Relaxed point defects in TlSrO2 (Cmmm)

Each is one defect in a periodic cell, named by the atoms that it adds and removes. Nearby atoms may have rearranged, and its site needn't be the most stable one. Unless it was free, the lattice is the bulk crystal's, which may come from another functional.

One interstitial Tl atom (O24Sr12Tl13, charge +4, atomic moments summing to 0.8 μB), loosely relaxed in r2SCAN:
49
Lattice="-3.6842 5.0842 7.1574 -3.6842 -5.0842 7.1574 7.3684 0 7.1574" pbc="T T T"
O 1.281 0.024 1.898
Tl -0.151 0.052 3.544
O -1.761 0.053 5.191
O 1.291 0.186 5.194
Sr -1.871 -2.468 5.343
Sr -1.826 2.61 5.323
Tl -0.179 0.108 6.953
Tl -3.58 -5.02 7.132
Tl 3.683 0.027 7.055
O -3.638 2.929 7.142
O -0.041 -2.03 7.162
O -0.029 2.241 7.192
Sr 1.959 -2.665 8.827
Sr -1.903 -2.574 8.905
O -1.764 0.001 8.94
O 2.026 -0.117 8.993
Sr 1.825 2.402 9.035
Sr -1.861 2.569 8.981
O 5.457 -0.037 9.286
Tl 0.109 -0.315 10.063
O 0.03 -2.528 10.634
Tl 0.002 -5.028 10.705
O 3.723 -2.502 10.681
O -3.659 -2.301 10.721
Tl -3.704 0.05 10.715
Tl 3.729 0.051 10.671
O -3.757 2.432 10.668
O 3.761 2.378 10.7
O -0.01 2.149 10.858
O 2.298 0.047 12.251
O -2.367 0.135 12.417
Sr 2.053 2.823 12.44
Sr -1.851 -2.462 12.506
Sr 1.846 -2.456 12.501
O -5.557 0.066 12.53
Sr -2.045 2.864 12.453
Tl -0.03 0.65 12.583
O -0.015 2.388 14.05
O 3.69 -2.796 14.294
Tl -3.724 0.018 14.332
Tl 3.643 0.072 14.291
O -0.002 -2.591 14.421
Tl 0.074 -0.38 15.002
Sr 1.852 2.569 16.012
Sr 1.921 -2.642 16.149
O -1.449 -0.104 16.561
O 1.796 -0.014 16.586
Tl 0.146 0.251 18.104
O -1.341 0.15 19.704

One interstitial O atom (O25Sr12Tl12, charge +2), loosely relaxed in r2SCAN:
49
Lattice="-3.6842 5.0842 7.1574 -3.6842 -5.0842 7.1574 7.3684 0 7.1574" pbc="T T T"
O 1.857 0 2.557
Tl -0.159 0.007 3.717
Sr -1.88 -2.598 5.379
O 1.687 0.004 5.409
Sr -1.866 2.61 5.382
O -1.589 0.002 5.467
Tl 3.577 -0.011 7.137
Tl 7.218 0.005 7.05
O 0 -2.266 7.162
Tl -3.633 0.004 7.165
Tl -0.042 0.006 7.193
O 0.003 2.271 7.168
Sr -1.861 -2.6 8.926
Sr 1.851 -2.56 8.914
O 5.998 0.007 8.902
Sr -1.874 2.615 8.917
Sr 1.862 2.576 8.906
O -1.572 0.006 9.023
O 1.482 0.009 9.057
O -3.731 -2.772 10.738
O 0.023 -2.796 10.728
O 3.652 -2.769 10.708
Tl -3.665 0.016 10.685
Tl 0.025 0.02 10.667
Tl 3.661 0.004 10.713
O -3.737 2.781 10.744
O 0.02 2.8 10.722
O 3.65 2.786 10.714
O -1.375 0 12.295
O 1.633 0.011 12.36
Sr -1.866 -2.585 12.469
Sr 1.864 -2.52 12.504
O -6.064 0.007 12.514
Sr 1.859 2.532 12.502
Sr -1.859 2.597 12.468
O -0.036 -2.23 14.247
Tl -3.383 0.032 14.164
Tl 0.119 0.004 14.161
O 3.625 -2.756 14.296
O -0.034 2.241 14.257
O 3.622 2.766 14.288
O -5.46 0.01 15.403
O 1.426 0.008 16.024
Sr 1.812 -2.545 16.095
Sr 1.824 2.559 16.097
O -1.893 0.005 16.304
Tl -0.022 0.008 17.817
Tl -3.488 0.008 17.96
O -1.857 0.004 19.552

One interstitial O atom (O25Sr12Tl12, charge +4), loosely relaxed in r2SCAN:
49
Lattice="-3.6842 5.0842 7.1574 -3.6842 -5.0842 7.1574 7.3684 0 7.1574" pbc="T T T"
O 1.907 0.007 2.517
Tl -0.102 -0.066 3.778
O 1.48 -0.002 5.332
Sr -1.822 -2.62 5.427
O 5.087 0.003 5.355
Sr -1.802 2.615 5.417
O -1.75 -0.002 5.475
Tl -0.039 0 7.146
Tl 3.521 -0.012 7.11
Tl 7.142 -0.013 7.055
O -0.002 -2.181 7.196
Tl -3.671 0.002 7.204
O 0.002 2.178 7.199
Sr -1.843 -2.57 8.972
Sr 1.839 -2.516 8.963
Sr 1.843 2.522 8.956
Sr -1.84 2.573 8.97
O -2.183 0.012 9.079
O 1.24 0.001 9.138
O 6.022 0.01 9.184
O 0.021 -2.723 10.721
Tl -3.651 -0.032 10.67
O 0.021 2.714 10.721
O 3.706 -2.925 10.775
O -3.685 -2.463 10.753
Tl -0.038 0.002 10.764
Tl 3.725 0.009 10.807
O -3.696 2.558 10.769
O 3.705 2.929 10.776
O -5.262 0.01 12.044
O -1.636 0 12.101
Sr -1.843 -2.581 12.467
Sr 1.826 -2.521 12.517
O 1.584 0.003 12.502
Sr 1.825 2.526 12.51
Sr -1.833 2.57 12.476
Tl -3.312 0.011 14.216
O -0.033 -2.148 14.32
O 3.654 -2.108 14.302
Tl 0.152 0 14.316
O 3.661 2.116 14.3
O -0.03 2.152 14.329
O -5.453 -0.004 15.371
O 1.819 0.002 16.034
Sr 1.874 -2.529 16.149
Sr 1.872 2.524 16.152
O -1.75 0.001 16.3
Tl 0.13 0.002 17.79
Tl -3.44 0.001 17.864

One interstitial O atom (O25Sr12Tl12, charge -2), loosely relaxed in r2SCAN:
49
Lattice="-3.6842 5.0842 7.1574 -3.6842 -5.0842 7.1574 7.3684 0 7.1574" pbc="T T T"
O 1.479 -0.015 1.737
Tl -0.103 -0.011 3.572
Sr -1.817 -2.556 5.364
O 3.701 -0.759 5.377
O -1.747 -0.018 5.371
O 1.153 0.065 5.36
Sr -1.864 2.524 5.372
O -3.665 -2.704 7.166
O -0.015 -2.392 7.153
Tl -0.132 -0.02 7.161
O -0.017 2.367 7.162
Tl 3.662 0.069 7.411
Sr -1.85 -2.563 8.939
Sr 1.836 -2.611 8.942
O 1.378 -0.094 8.93
O -1.619 -0.042 8.854
Sr -1.856 2.52 8.929
Sr 1.852 2.475 8.948
O 5.904 -0.033 8.986
O -0.007 2.211 10.616
O -3.71 -2.709 10.72
O 3.705 -2.711 10.73
Tl -0.026 -0.033 10.745
O -3.682 2.723 10.734
O 3.7 2.691 10.736
O -0.023 -2.353 10.774
Tl -3.615 0.019 10.755
Tl 3.602 -0.014 10.794
Sr -1.861 -2.59 12.518
Sr 1.85 -2.595 12.518
O -5.604 -0.019 12.521
O -1.532 -0.01 12.486
O 1.52 -0.01 12.534
Sr -1.748 2.677 12.522
Sr 1.761 2.67 12.521
O 0.012 -2.342 14.26
Tl -7.262 -0.01 14.32
Tl -3.62 -0.004 14.254
Tl 0.018 -0.036 14.297
Tl 3.622 -0.007 14.294
O 3.676 2.721 14.309
O 0.004 2.199 14.425
Sr 1.846 -2.566 16.108
O -1.391 -0.1 16.123
Sr 1.85 2.515 16.11
O 1.613 -0.041 16.185
Tl -3.654 0.047 17.642
Tl 0.136 -0.021 17.879
O -1.138 0.067 19.685

One interstitial O atom (O25Sr12Tl12, charge +1, atomic moments summing to 0.9 μB), loosely relaxed in r2SCAN:
49
Lattice="-3.6842 5.0842 7.1574 -3.6842 -5.0842 7.1574 7.3684 0 7.1574" pbc="T T T"
O 1.847 0.005 2.568
Tl -0.178 0.007 3.735
Sr -1.877 -2.582 5.377
Sr -1.882 2.596 5.376
O -1.634 0.002 5.456
O 1.518 0.008 5.485
Tl 7.217 0.005 7.027
Tl 3.569 -0.001 7.147
O -0.018 -2.321 7.155
Tl -3.659 0.014 7.161
Tl -0.043 0.006 7.193
O -0.015 2.328 7.151
Sr -1.851 -2.597 8.933
Sr 1.827 -2.544 8.913
O 5.993 0.003 8.927
Sr -1.842 2.609 8.934
Sr 1.817 2.56 8.911
O -1.524 0.001 8.978
O 1.513 0.009 9.017
O 3.662 -2.753 10.702
O 0.014 -2.541 10.699
Tl -3.681 0.008 10.682
Tl 0.035 0.003 10.68
Tl 3.648 0.007 10.713
O 0.015 2.558 10.706
O -3.741 2.76 10.745
O 3.656 2.762 10.695
O -3.732 -2.745 10.751
O -1.379 0.001 12.354
O 1.633 0.013 12.408
Sr -1.842 -2.592 12.465
Sr 1.838 -2.507 12.486
O -5.963 0.01 12.466
Sr 1.841 2.523 12.486
Sr -1.848 2.606 12.462
Tl -3.441 0.019 14.133
Tl 0.062 0.006 14.205
O 3.629 -2.761 14.286
O -0.031 -2.271 14.27
O -0.029 2.282 14.268
O 3.624 2.766 14.289
O -5.516 0.006 15.415
O 1.419 0.007 16.022
Sr 1.832 -2.557 16.098
Sr 1.824 2.569 16.095
O -1.799 0.006 16.223
Tl -0.006 0.005 17.835
Tl -3.42 0.012 17.956
O -1.679 0.005 19.59

One interstitial O atom (O25Sr12Tl12, charge +3, atomic moments summing to 0.8 μB), loosely relaxed in r2SCAN:
49
Lattice="-3.6842 5.0842 7.1574 -3.6842 -5.0842 7.1574 7.3684 0 7.1574" pbc="T T T"
O 1.742 0.022 2.436
Tl -0.189 -0.111 3.795
Sr -1.888 -2.623 5.443
O 1.448 -0.003 5.352
Sr -1.832 2.593 5.39
O -1.837 0.007 5.619
O -0.024 -2.255 7.173
Tl -3.665 0.026 7.212
Tl -0.069 0.005 7.189
Tl 3.501 0.005 7.17
O -0.012 2.269 7.175
Sr 1.828 -2.538 8.946
Sr 1.841 2.55 8.943
Sr -1.86 -2.531 8.953
O -2.067 0.035 8.984
O 1.389 0.003 8.968
Sr -1.833 2.559 8.962
O 5.919 -0.021 9.099
O 3.685 -2.824 10.747
O -3.694 -2.284 10.738
O 0.015 -2.297 10.73
Tl -3.671 0.005 10.686
Tl -0.042 -0.002 10.726
O 0.011 2.282 10.722
O 3.697 2.807 10.736
Tl 3.634 0.018 10.764
O -3.711 2.387 10.764
O -5.451 0.002 12.135
O -1.736 0.002 12.179
Sr -1.854 -2.549 12.471
Sr 1.855 -2.489 12.535
Sr -1.833 2.546 12.489
Sr 1.809 2.476 12.496
O 1.653 0.002 12.689
Tl -3.394 0.008 14.188
O -0.018 -2.268 14.294
O 3.646 -2.203 14.323
Tl 0.111 -0.006 14.349
O -0.019 2.26 14.305
O 3.643 2.356 14.312
Tl 3.401 4.868 14.317
O -5.632 0.026 15.29
O 1.974 0.005 16.016
Sr 1.851 -2.518 16.13
O -1.384 -0.001 16.103
Sr 1.811 2.481 16.158
Tl 0.101 -0.008 17.877
Tl -3.453 0.057 17.99
O -1.506 -0.008 19.696

One interstitial O atom (O25Sr12Tl12, charge -1, atomic moments summing to 0.9 μB), loosely relaxed in r2SCAN:
49
Lattice="-3.6842 5.0842 7.1574 -3.6842 -5.0842 7.1574 7.3684 0 7.1574" pbc="T T T"
O 1.506 -0.009 1.827
Tl -0.135 -0.006 3.564
O -1.769 -0.01 5.35
Sr -1.82 -2.552 5.358
O 3.696 -0.601 5.378
O 1.13 0.048 5.36
Sr -1.86 2.533 5.372
O -0.006 -2.379 7.146
O -3.66 -2.717 7.167
Tl -0.127 -0.016 7.157
O -0.021 2.369 7.165
O -3.679 2.739 7.158
Tl 3.659 0.044 7.456
Sr -1.852 -2.553 8.924
Sr 1.855 -2.588 8.93
O 1.458 -0.064 8.909
O -1.558 -0.044 8.894
O 5.863 -0.015 8.895
Sr -1.855 2.517 8.936
Sr 1.831 2.499 8.96
O -3.709 -2.718 10.718
O 3.708 -2.71 10.724
O -0.007 -2.447 10.735
Tl -0.006 -0.04 10.744
O -0.008 2.214 10.659
O -3.695 2.741 10.724
O 3.689 2.703 10.74
Tl -3.617 0.01 10.754
Tl 3.597 -0.004 10.831
Sr -1.858 -2.641 12.522
Sr 1.849 -2.644 12.521
O -1.516 -0.067 12.504
O 1.508 -0.052 12.542
O -5.591 -0.014 12.535
Sr -1.75 2.709 12.515
Sr 1.758 2.704 12.528
Tl -3.606 0.002 14.221
O -0.002 -2.463 14.302
Tl -7.232 -0.007 14.321
Tl 0.002 -0.043 14.301
Tl 3.624 -0.01 14.296
O 0.005 2.213 14.39
Sr 1.85 -2.554 16.119
O -1.457 -0.072 16.13
O 1.557 -0.04 16.146
Sr 1.852 2.514 16.103
Tl -3.659 0.053 17.607
Tl 0.131 -0.016 17.88
O -1.119 0.052 19.676

Sr in place of one Tl atom (O24Sr13Tl11, charge +1), loosely relaxed in r2SCAN:
48
Lattice="-3.6842 5.0842 7.1574 -3.6842 -5.0842 7.1574 7.3684 0 7.1574" pbc="T T T"
O 1.725 -0.002 1.709
Tl -0.002 0 3.58
Sr -1.857 -2.532 5.36
O 1.485 0.003 5.405
Sr -1.859 2.524 5.364
O -1.563 -0.004 5.461
O -0.016 -2.56 7.156
Tl -0.011 0.003 7.154
Tl 3.688 -0.008 7.15
O -0.014 2.572 7.156
O 1.543 -0.002 8.849
Sr -1.859 -2.534 8.946
Sr 1.831 -2.533 8.943
O -1.505 -0.008 8.904
Sr -1.858 2.525 8.944
Sr 1.832 2.524 8.945
O 5.906 -0.002 8.962
O -3.684 -2.789 10.734
O 3.67 -2.751 10.732
O -0.024 -2.298 10.739
Tl -3.709 -0.003 10.743
Tl -0.025 -0.005 10.731
Tl 3.672 -0.002 10.732
O -0.02 2.288 10.741
O 3.67 2.749 10.734
O -3.687 2.79 10.73
Sr -1.85 -2.558 12.527
Sr 1.832 -2.541 12.534
O 1.439 0.001 12.508
Sr 1.83 2.542 12.534
Sr -1.851 2.553 12.53
O -5.621 -0.002 12.632
O -1.75 -0.004 12.603
O 3.68 -2.738 14.313
O -0.018 -2.346 14.314
Tl -7.3 0.001 14.317
Sr -3.696 0.008 14.319
Tl -0.098 -0.001 14.311
Tl 3.653 0.007 14.316
O -0.012 2.342 14.316
O 3.673 2.74 14.312
O -1.766 -0.005 16.001
Sr 1.83 -2.549 16.094
O 1.383 0 16.139
Sr 1.832 2.546 16.097
Tl -3.689 0.002 17.882
Tl -0.015 -0.001 17.89
O -1.406 -0.002 19.642

Sr in place of one Tl atom (O24Sr13Tl11, charge +3), loosely relaxed in r2SCAN:
48
Lattice="-3.6842 5.0842 7.1574 -3.6842 -5.0842 7.1574 7.3684 0 7.1574" pbc="T T T"
Tl 0.101 0.001 3.591
O 1.951 -0.002 5.094
Sr -1.872 -2.512 5.372
Sr -1.87 2.504 5.356
O -1.374 -0.002 5.552
Tl 3.677 -0.016 7.083
O 0.002 -2.483 7.166
O -0.007 2.495 7.165
Tl -0.058 0.007 7.283
O 1.437 -0.002 8.926
O 6.036 -0.003 8.915
Sr 1.839 2.548 8.949
Sr -1.868 -2.569 8.967
Sr 1.837 -2.554 8.96
Sr -1.873 2.561 8.977
O -1.567 -0.004 9.15
O -3.683 -2.816 10.746
O 3.672 -2.81 10.742
O -0.01 -2.69 10.724
Tl 3.629 -0.013 10.701
O -0.005 2.66 10.727
O -3.701 2.812 10.745
O 3.667 2.807 10.741
Tl -3.724 0.013 10.763
Tl -0.078 0.018 10.761
O 1.46 0.001 12.282
Sr -1.839 -2.592 12.514
Sr 1.817 -2.57 12.507
Sr -1.846 2.589 12.508
Sr 1.83 2.568 12.514
O -1.697 -0.004 12.57
O -5.78 -0.004 12.749
O 3.655 -2.763 14.312
O -0.024 -2.241 14.299
Tl -7.323 0.002 14.339
Sr -3.688 0.009 14.312
Tl -0.008 -0.001 14.25
Tl 3.63 0.007 14.319
O -0.022 2.241 14.299
O 3.665 2.763 14.315
Sr 1.828 -2.553 16.111
O 1.398 0.002 16.08
Sr 1.825 2.552 16.102
O -5.396 -0.006 16.21
O -1.983 -0.004 16.199
Tl -3.674 0.001 17.841
Tl -0.092 -0.004 17.859
O -1.856 -0.003 19.402

Sr in place of one Tl atom (O24Sr13Tl11, charge -1), relaxed in r2SCAN:
48
Lattice="-3.6842 5.0842 7.1574 -3.6842 -5.0842 7.1574 7.3684 0 7.1574" pbc="T T T"
O 1.578 0.004 1.928
Tl 0.008 0.002 3.593
Sr -1.834 -2.516 5.354
O -1.48 -0.001 5.383
O 1.548 0.005 5.412
Sr -1.837 2.519 5.352
O 0.005 -2.374 7.157
Tl 0.034 0.001 7.161
Tl 3.709 0.001 7.15
O 0.005 2.376 7.155
Sr 1.842 -2.537 8.943
O -1.442 0.001 8.903
O 1.58 0.004 8.937
Sr 1.84 2.54 8.938
Sr -1.848 -2.513 8.956
Sr -1.842 2.519 8.958
O 5.705 -0.003 9.111
Tl -0.001 -5.08 10.732
O -3.682 -2.723 10.748
O 3.681 -2.721 10.722
O -0.006 -2.322 10.73
Tl -3.735 0.004 10.717
Tl -0.003 0.003 10.732
Tl 3.733 0.002 10.749
O 0.001 2.328 10.734
O -3.686 2.726 10.741
O 3.676 2.728 10.718
O -5.71 0.005 12.358
Sr -1.845 -2.536 12.526
Sr 1.836 -2.517 12.506
O -1.585 0 12.524
Sr -1.85 2.54 12.521
Sr 1.842 2.517 12.509
O 1.437 0.004 12.564
Sr 3.679 -5.082 14.311
O 3.679 -2.626 14.309
O -0.011 -2.369 14.309
Tl -3.722 0.004 14.315
Tl -0.042 0.005 14.303
Tl 3.678 0.004 14.312
O -0.012 2.381 14.307
O 3.682 2.631 14.313
Sr 1.829 -2.517 16.115
O -1.553 -0.001 16.054
O 1.474 0.004 16.08
Sr 1.828 2.519 16.11
Tl -0.012 0.003 17.871
O -1.583 -0.001 19.532

Sr in place of one O atom (O23Sr13Tl12, charge +2), loosely relaxed in r2SCAN:
48
Lattice="-3.6842 5.0842 7.1574 -3.6842 -5.0842 7.1574 7.3684 0 7.1574" pbc="T T T"
Tl 0.068 0.132 3.421
Sr -1.521 -2.357 5.108
O -1.507 0.031 5.306
O 1.473 0.08 5.269
Sr -1.755 2.387 5.33
O -0.018 -2.31 7.12
Tl 0.04 0.042 7.124
O -0.007 2.364 7.148
Tl -3.666 -0.376 7.151
Tl 3.835 0.068 7.171
O -3.664 1.678 7.163
Tl -3.681 3.91 7.171
O -2.157 -4.793 8.775
Sr 1.871 -2.486 8.889
O -1.523 0.015 8.916
O 5.863 0.285 8.868
Sr 1.799 2.621 8.943
O 1.459 0.053 9
Sr -1.745 2.4 8.998
Sr -1.616 -2.382 9.105
O -3.611 2.925 10.532
O -3.682 -2.56 10.641
Tl 0.011 -5.065 10.742
O -0.002 -2.309 10.733
Tl -3.696 -0.01 10.741
Tl 3.7 -0.007 10.711
Tl 0.001 0.08 10.736
O 0.009 2.417 10.738
O 3.688 -2.553 10.834
O 3.615 2.923 10.919
Sr 1.61 -2.363 12.356
O -1.466 0.051 12.466
Sr 1.76 2.416 12.478
Sr -1.793 2.621 12.521
Sr -1.875 -2.487 12.579
O 1.518 0.031 12.56
O -5.886 0.316 12.596
O 2.117 -4.798 12.659
Sr 3.672 -3.642 14.281
O 0.018 -2.305 14.344
Tl -0.04 0.047 14.343
Tl -3.851 0.061 14.293
O 0.009 2.374 14.321
Sr 1.746 2.39 16.138
O 1.489 0.036 16.164
O -1.486 0.082 16.194
Sr 1.537 -2.359 16.35
Tl -0.068 0.132 18.037

Sr in place of one O atom (O23Sr13Tl12, charge +4), loosely relaxed in r2SCAN:
48
Lattice="-3.6842 5.0842 7.1574 -3.6842 -5.0842 7.1574 7.3684 0 7.1574" pbc="T T T"
Tl -0.046 0.002 3.909
Sr -1.865 -2.625 5.406
Sr -1.867 2.626 5.41
O -1.547 0.001 5.56
O 1.744 0.006 5.568
Tl 6.241 -0.003 6.659
O -3.664 -3.009 7.211
O -0.028 -2.329 7.224
Tl 0.012 0.003 7.235
Tl 3.439 0.005 7.228
O -0.024 2.334 7.23
O -3.682 2.998 7.205
O 1.704 0.004 8.78
Sr 1.918 -2.57 8.956
Sr -1.755 -2.267 9.045
O 6.354 -0.004 9.045
Sr -1.76 2.266 9.049
Sr 1.916 2.569 8.958
O -1.508 0 9.173
O 3.743 -2.766 10.724
O 0.051 -2.247 10.74
Tl 3.764 0.006 10.722
O 0.05 2.261 10.743
O 3.745 2.756 10.724
O -3.542 -2.832 10.794
Tl -3.743 -0.012 10.826
Tl 0.082 0.003 10.837
O -3.554 2.847 10.79
Sr 1.841 -2.448 12.422
Sr 1.838 2.451 12.427
O 1.675 0.004 12.536
Sr -1.765 -2.569 12.584
Sr -1.769 2.572 12.584
O -6.308 -0.001 12.676
O -1.445 -0.006 12.656
Tl -3.213 0.004 14.187
O 0.084 -2.414 14.32
Tl 0.139 0.002 14.342
Tl 3.658 0.011 14.307
O 0.085 2.405 14.321
Sr -6.126 0.003 15.119
O -1.537 -0.005 15.93
Sr 1.912 -2.615 16.129
O 1.63 0.001 16.08
Sr 1.906 2.617 16.132
Tl -3.804 -0.004 17.677
Tl 0.049 -0.002 17.774
O -1.972 -0.01 18.945

Sr in place of one O atom (O23Sr13Tl12, charge +3, atomic moments summing to 0.8 μB), relaxed in r2SCAN:
48
Lattice="-3.6842 5.0842 7.1574 -3.6842 -5.0842 7.1574 7.3684 0 7.1574" pbc="T T T"
O -0.969 -0.004 1.983
Tl -0.005 0 3.93
Sr -1.849 -2.614 5.405
Sr -1.851 2.618 5.407
O 1.678 0.002 5.525
O -1.541 0.005 5.572
Tl 6.172 0.001 6.632
O -3.596 -2.91 7.242
O -0.004 -2.333 7.236
Tl -3.675 -0.013 7.163
O 0 2.339 7.239
O -3.605 2.928 7.234
Tl -0.013 0.003 7.262
Tl 3.355 -0.015 7.255
O 1.593 0.004 8.904
Sr 1.913 -2.586 8.967
Sr 1.911 2.585 8.967
Sr -1.771 -2.272 9.064
O -1.517 0.004 9.142
Sr -1.775 2.28 9.063
O 3.744 -2.744 10.72
Tl 3.793 0.006 10.717
O 3.742 2.737 10.723
O -3.558 -2.752 10.819
O 0.046 -2.299 10.751
Tl -3.779 0 10.834
Tl 0.09 0.002 10.811
O 0.043 2.299 10.755
O -3.569 2.749 10.813
Sr 1.849 -2.443 12.419
Sr 1.847 2.445 12.425
O 1.679 0.002 12.506
Sr -1.765 -2.558 12.58
O -6.23 0.003 12.613
O -1.425 -0.007 12.635
Sr -1.769 2.555 12.574
Tl -3.217 0.002 14.171
O 0.107 -2.387 14.319
Tl 0.164 -0.002 14.33
O 0.101 2.382 14.32
Sr -6.169 0.01 15.062
O -1.531 -0.004 15.889
Sr 1.941 -2.616 16.134
O 1.616 0 16.102
Sr 1.939 2.615 16.13
Tl -3.845 0.011 17.633
Tl 0.042 -0.001 17.771
O -2.016 -0.008 18.836

Tl in place of one Sr atom (O24Sr11Tl13, charge +1), relaxed in r2SCAN:
48
Lattice="-3.6842 5.0842 7.1574 -3.6842 -5.0842 7.1574 7.3684 0 7.1574" pbc="T T T"
Tl 0.021 -0.004 3.579
Sr -1.837 -2.531 5.375
O -1.515 0.025 5.353
O 1.516 -0.025 5.38
Sr -1.843 2.566 5.354
Tl -0.019 0.007 7.153
Tl 3.689 -0.002 7.173
O -0.024 2.336 7.162
O -3.646 2.75 7.16
O -3.566 -2.708 7.251
O -0.141 -2.355 7.27
O -2.091 -4.931 8.946
Sr 1.824 -2.559 8.944
Tl -1.844 -2.543 8.943
O -1.592 -0.153 8.947
O 1.469 -0.009 8.943
O 5.901 0.008 8.946
Sr -1.84 2.543 8.944
Sr 1.85 2.535 8.94
O -3.539 -2.727 10.625
O -0.121 -2.373 10.632
Tl -3.691 0.022 10.737
Tl -0.014 0 10.732
Tl 3.683 0.006 10.718
O -0.037 2.337 10.73
O 3.696 2.747 10.736
O -3.656 2.751 10.726
Tl 0.009 5.067 10.746
O 3.662 -2.727 10.753
Sr -1.838 -2.556 12.517
Sr 1.839 -2.543 12.521
O -5.85 0.019 12.538
O -1.519 -0.018 12.508
O 1.524 -0.02 12.485
Sr -1.839 2.52 12.536
Sr 1.843 2.542 12.523
O 0.027 -2.355 14.3
Tl -7.35 0.003 14.317
Tl -3.673 -0.018 14.313
Tl 0.005 -0.005 14.309
Tl 3.682 0.021 14.306
O -0.009 2.341 14.309
Sr 1.868 -2.525 16.107
O -1.529 -0.011 16.108
O 1.529 0.01 16.096
Sr 1.834 2.546 16.108
Tl -0.003 0.009 17.895
O -1.522 0.02 19.722

Tl in place of one Sr atom (O24Sr11Tl13, charge +3), relaxed in r2SCAN:
48
Lattice="-3.6842 5.0842 7.1574 -3.6842 -5.0842 7.1574 7.3684 0 7.1574" pbc="T T T"
Tl -0.105 -0.001 3.557
Tl 3.663 0.007 3.592
O -1.897 0.037 5.167
Sr -1.854 2.554 5.339
Sr -1.85 -2.497 5.354
O 1.28 -0.031 5.44
O -3.588 -2.771 7.237
Tl -0.071 -0.002 7.158
Tl 3.692 0.014 7.197
O -0.047 2.282 7.162
O -3.674 2.89 7.152
O -0.166 -2.347 7.279
O -2.198 -4.931 8.902
O -1.426 -0.14 8.906
Tl -1.835 -2.55 8.964
Sr 1.812 -2.514 8.962
Sr 1.842 2.52 8.96
Sr -1.856 2.56 8.954
O 1.866 -0.001 9.159
O 5.472 0.028 9.192
O -3.533 -2.742 10.593
O -0.12 -2.356 10.635
O 3.656 -2.34 10.745
Tl -3.665 0.024 10.702
Tl 0.088 0.009 10.748
Tl 3.673 0.021 10.734
O -0.03 2.311 10.721
O 3.688 2.362 10.739
O -3.677 2.793 10.722
O 1.897 -0.002 12.267
O -5.804 0.028 12.369
Sr -1.853 -2.547 12.501
Sr 1.832 -2.496 12.515
O -1.398 -0.013 12.548
Sr -1.834 2.527 12.512
Sr 1.835 2.535 12.515
Tl -7.279 0.035 14.227
O 0.03 -2.245 14.306
Tl -3.691 0.009 14.33
Tl 3.661 0.018 14.3
O -0.007 2.256 14.322
Tl -0.071 0.005 14.405
Sr 1.854 -2.534 16.111
Sr 1.827 2.588 16.112
O 1.444 0.023 16.201
O -1.593 0.005 16.288
Tl -0.011 0.036 17.901
O -1.449 0.051 19.637

Tl in place of one Sr atom (O24Sr11Tl13, charge -1), loosely relaxed in r2SCAN:
48
Lattice="-3.6842 5.0842 7.1574 -3.6842 -5.0842 7.1574 7.3684 0 7.1574" pbc="T T T"
O 1.378 -0.112 1.793
Tl -0.056 -0.022 3.587
O 1.536 0.039 5.318
O -1.538 -0.036 5.42
Sr -1.887 2.523 5.407
Sr -1.833 -2.568 5.454
O 0.172 -2.285 7.037
Tl 0.056 0.018 7.149
Tl 3.685 0.019 7.123
O 0.023 2.395 7.139
Tl -3.634 -0.047 7.212
Tl 7.326 -0.018 7.159
Tl -1.846 -2.547 8.945
Sr 1.81 -2.529 8.932
O 1.627 0.024 8.94
O 5.741 -0.027 8.949
O -1.381 0.124 8.942
Sr -1.839 2.549 8.945
Sr 1.856 2.562 8.922
Tl -0.036 -5.033 10.687
O 3.709 -2.743 10.74
Tl -3.638 -0.029 10.711
Tl 0.045 0.02 10.73
O 0.045 2.383 10.718
O -3.703 2.689 10.75
O 3.67 2.74 10.729
O 0.13 -2.276 10.814
Tl 3.686 -0.014 10.767
O -3.851 -2.803 10.851
Sr -1.847 -2.517 12.437
Sr 1.844 -2.543 12.521
O -5.831 -0.021 12.535
O -1.54 0.023 12.513
Sr 1.84 2.539 12.525
Sr -1.789 2.568 12.48
O 1.533 0.025 12.555
O 3.556 -2.808 14.234
O -0.019 -2.335 14.306
Tl -3.72 0.031 14.332
Tl -0.009 0.004 14.312
O 0.015 2.35 14.321
O 3.645 2.704 14.327
Sr 1.874 -2.558 16.12
O -1.528 0.014 16.099
O 1.526 -0.017 16.106
Sr 1.833 2.516 16.124
Tl 0.012 0.004 17.894
O -1.536 -0.028 19.649

Tl in place of one Sr atom (O24Sr11Tl13, charge -3), loosely relaxed in r2SCAN:
48
Lattice="-3.6842 5.0842 7.1574 -3.6842 -5.0842 7.1574 7.3684 0 7.1574" pbc="T T T"
O 1.329 -0.229 2.115
Tl -0.087 -0.021 3.699
O 1.633 0.07 5.443
Sr -1.887 2.571 5.398
Sr -1.822 -2.59 5.466
O -1.442 -0.024 5.462
O 0.199 -2.284 7.05
O 0.026 2.459 7.147
Tl -3.655 -0.05 7.214
Tl 0.15 0.022 7.163
Tl 3.715 0.026 7.17
Tl 7.247 -0.009 7.201
Tl -1.902 -2.621 8.94
Sr 1.819 -2.5 8.943
O 1.815 0.049 8.882
O -1.177 0.111 8.919
Sr -1.889 2.502 8.93
Sr 1.856 2.578 8.924
O 5.488 -0.004 9.347
Tl -0.051 -5.017 10.611
Tl -3.701 -0.002 10.625
O 3.72 -2.691 10.724
O 0.049 2.358 10.737
O 3.675 2.727 10.709
O 0.141 -2.157 10.836
Tl 0.056 0.054 10.762
O -3.739 2.608 10.788
O -3.839 -2.775 10.874
Tl 3.664 -0.004 10.876
O -5.571 -0.005 12.176
Sr -1.859 -2.482 12.437
Sr 1.847 -2.561 12.523
O -1.707 0.048 12.546
Sr -1.82 2.578 12.474
Sr 1.877 2.601 12.537
O 1.352 0.076 12.64
O 3.54 -2.609 14.247
O -0.046 -2.349 14.303
Tl -3.732 0.038 14.272
Tl -0.095 0.034 14.301
O -0.015 2.43 14.316
O 3.67 2.421 14.332
O -1.619 0.035 15.936
Sr 1.858 -2.561 16.142
O 1.419 0.008 16.088
Sr 1.823 2.565 16.125
Tl 0.021 0.023 17.833
O -1.698 0.02 19.159
